Relaxed crystal structures

Ga (C2/c), relaxed in r2SCAN:
{"group": "C2/c", "cell": {"a": 2.737, "b": 7.937, "c": 3.341, "beta": 91.44}, "sites": [["Ga", "4e", 0, 0.1338, 0.25]]}

Ga (Cmce), relaxed in r2SCAN:
{"group": "Cmce", "cell": {"a": 4.469, "b": 7.595, "c": 4.529}, "sites": [["Ga", "8f", 0, 0.1558, 0.0859]]}

NiGa (P6/mmm), relaxed in PBEsol:
{"group": "P6/mmm", "cell": {"a": 4.9, "c": 3.971}, "sites": [["Ni", "3f", 0.5, 0, 0], ["Ga", "1a", 0, 0, 0], ["Ga", "2d", "1/3", "2/3", 0.5]]}

Ni3Ga2Si (P6/mmm), relaxed in r2SCAN:
{"group": "P6/mmm", "cell": {"a": 4.789, "c": 4.075}, "sites": [["Ni", "3f", 0.5, 0, 0], ["Si", "1a", 0, 0, 0], ["Ga", "2d", "1/3", "2/3", 0.5]]}

Pt3InGa2 (P6/mmm), relaxed in PBEsol:
{"group": "P6/mmm", "cell": {"a": 5.521, "c": 4.116}, "sites": [["Pt", "3f", 0.5, 0, 0], ["In", "1a", 0, 0, 0], ["Ga", "2d", "1/3", "2/3", 0.5]]}

KNiGa4As2 (R-3m), relaxed in PBEsol:
{"group": "R-3m", "cell": {"a": 3.983, "c": 35.285}, "sites": [["K", "3a", 0, 0, 0], ["Ni", "3b", 0, 0, 0.5], ["Ga", "6c", 0, 0, 0.1875], ["Ga", "6c", 0, 0, 0.4311], ["As", "6c", 0, 0, 0.266]]}

RbNiGa4As2 (R-3m), relaxed in r2SCAN:
{"group": "R-3m", "cell": {"a": 4.009, "c": 36.43}, "sites": [["Rb", "3a", 0, 0, 0], ["Ni", "3b", 0, 0, 0.5], ["Ga", "6c", 0, 0, 0.1867], ["Ga", "6c", 0, 0, 0.433], ["As", "6c", 0, 0, 0.2627]]}

Na2NiBeGa4As3 (R3m), relaxed in PBEsol:
{"group": "R3m", "cell": {"a": 3.915, "c": 46.938}, "sites": [["Na", "3a", 0, 0, 0.7857], ["Na", "3a", 0, 0, 0.8789], ["Be", "3a", 0, 0, 0.4988], ["Ni", "3a", 0, 0, -0.0002], ["Ga", "3a", 0, 0, 0.3493], ["Ga", "3a", 0, 0, 0.6501], ["Ga", "3a", 0, 0, 0.0518], ["Ga", "3a", 0, 0, 0.9478], ["As", "3a", 0, 0, 0.4086], ["As", "3a", 0, 0, 0.5908], ["As", "3a", 0, 0, 0.1656]]}

NaLi2NiBe2Ga4As4 (R-3m), relaxed in PBEsol:
{"group": "R-3m", "cell": {"a": 3.877, "c": 54.892}, "sites": [["Li", "6c", 0, 0, 0.4289], ["Na", "3b", 0, 0, 0.5], ["Ni", "3a", 0, 0, 0], ["Be", "6c", 0, 0, 0.2095], ["Ga", "6c", 0, 0, 0.3191], ["Ga", "6c", 0, 0, 0.0446], ["As", "6c", 0, 0, 0.2681], ["As", "6c", 0, 0, 0.1267]]}

Na2NiBeGa4As3 (R3m), relaxed in r2SCAN:
{"group": "R3m", "cell": {"a": 3.927, "c": 46.968}, "sites": [["Na", "3a", 0, 0, 0.7857], ["Na", "3a", 0, 0, 0.879], ["Be", "3a", 0, 0, 0.4989], ["Ni", "3a", 0, 0, -0.0002], ["Ga", "3a", 0, 0, 0.3492], ["Ga", "3a", 0, 0, 0.6502], ["Ga", "3a", 0, 0, 0.0521], ["Ga", "3a", 0, 0, 0.9476], ["As", "3a", 0, 0, 0.4086], ["As", "3a", 0, 0, 0.5908], ["As", "3a", 0, 0, 0.1657]]}

Na2NiBeGa4As3 (P63/mmc), relaxed in r2SCAN:
{"group": "P6_3/mmc", "cell": {"a": 3.93, "c": 31.13}, "sites": [["Na", "4f", "1/3", "2/3", 0.6799], ["Ni", "2a", 0, 0, 0], ["Be", "2c", "1/3", "2/3", 0.25], ["Ga", "4f", "1/3", "2/3", 0.0245], ["Ga", "4e", 0, 0, 0.0789], ["As", "4f", "1/3", "2/3", 0.1139], ["As", "2b", 0, 0, 0.25]]}

Na2NiBeGa4As3 (R3m), relaxed in r2SCAN:
{"group": "R3m", "cell": {"a": 3.912, "c": 48.032}, "sites": [["Na", "3a", 0, 0, 0.7871], ["Na", "3a", 0, 0, 0.8949], ["Be", "3a", 0, 0, 0.9545], ["Ni", "3a", 0, 0, 0.0047], ["Ga", "3a", 0, 0, 0.3535], ["Ga", "3a", 0, 0, 0.6513], ["Ga", "3a", 0, 0, 0.0558], ["Ga", "3a", 0, 0, 0.5169], ["As", "3a", 0, 0, 0.4122], ["As", "3a", 0, 0, 0.6013], ["As", "3a", 0, 0, 0.1652]]}
